Relaxed point defects in LaBi3Te6 (R3m)

Each is one defect in a periodic cell, named by the atoms that it adds and removes. Nearby atoms may have rearranged, and its site needn't be the most stable one. Unless it was free, the lattice is the bulk crystal's, which may come from another functional.

One Te vacancy (Bi21La7Te41), relaxed in r2SCAN+rVV10:
69
Lattice="8.8999 7.7075 0 -11.1249 3.8538 0 -15.5748 1.2846 20.962" pbc="T T T"
Te -0.021 0.004 0.034
Te -2.22 3.841 0.064
Te -6.656 3.867 0.051
Te 2.23 3.861 0.07
Te -4.447 7.709 0.07
Te 0.017 7.691 0.07
Te 4.439 7.719 0.059
Bi -8.954 5.13 1.63
Bi -4.434 5.153 1.714
Bi -2.225 8.943 1.699
Bi 2.228 8.97 1.706
Bi -2.241 1.309 1.752
Bi -0.003 5.076 1.804
Bi 4.411 5.194 1.798
Te -8.88 2.595 3.777
Te -4.445 2.568 3.785
Te -11.117 6.39 3.787
Te -2.212 6.437 3.782
Te 2.204 6.432 3.791
Te -6.647 6.455 3.845
Te -4.433 10.272 3.786
Bi -4.565 7.648 5.629
Bi -10.989 3.528 5.849
Bi -6.656 3.829 5.833
Bi -2.194 3.794 5.777
Bi -9.002 7.764 5.788
Bi -0.233 7.992 5.823
Bi -6.658 11.557 5.755
Te -6.718 1.269 7.447
Te -13.283 5.059 7.423
Te -8.924 5.104 7.444
Te -4.435 5.141 7.444
Te -0.056 5.237 7.436
Te -6.69 8.976 7.427
Te -8.911 2.561 10.316
Te -15.563 6.421 10.305
Te -11.116 6.433 10.314
Te -6.67 6.427 10.323
Te -2.22 6.46 10.322
Te -8.895 10.277 10.326
Te -4.418 10.267 10.316
Bi -15.571 3.857 11.967
Bi -11.114 3.862 11.977
Bi -6.66 3.858 11.965
Bi -13.341 7.709 11.966
Bi -8.895 7.708 11.986
Bi -4.442 7.717 11.986
Bi -11.12 11.574 11.986
Te -11.117 1.29 14.079
Te -17.778 5.134 14.07
Te -8.885 5.138 14.08
Te -13.34 5.159 14.069
Te -15.579 8.989 14.073
Te -11.122 8.991 14.08
Te -6.669 9.003 14.083
La -13.339 2.582 16.186
La -20.009 6.426 16.186
La -15.564 6.431 16.187
La -11.112 6.429 16.19
La -6.666 6.431 16.193
La -13.343 10.279 16.183
La -8.89 10.28 16.19
Te -20.019 3.856 17.918
Te -15.565 3.862 17.923
Te -11.108 3.858 17.92
Te -17.787 7.713 17.921
Te -13.339 7.712 17.925
Te -8.891 7.714 17.935
Te -15.56 11.574 17.917
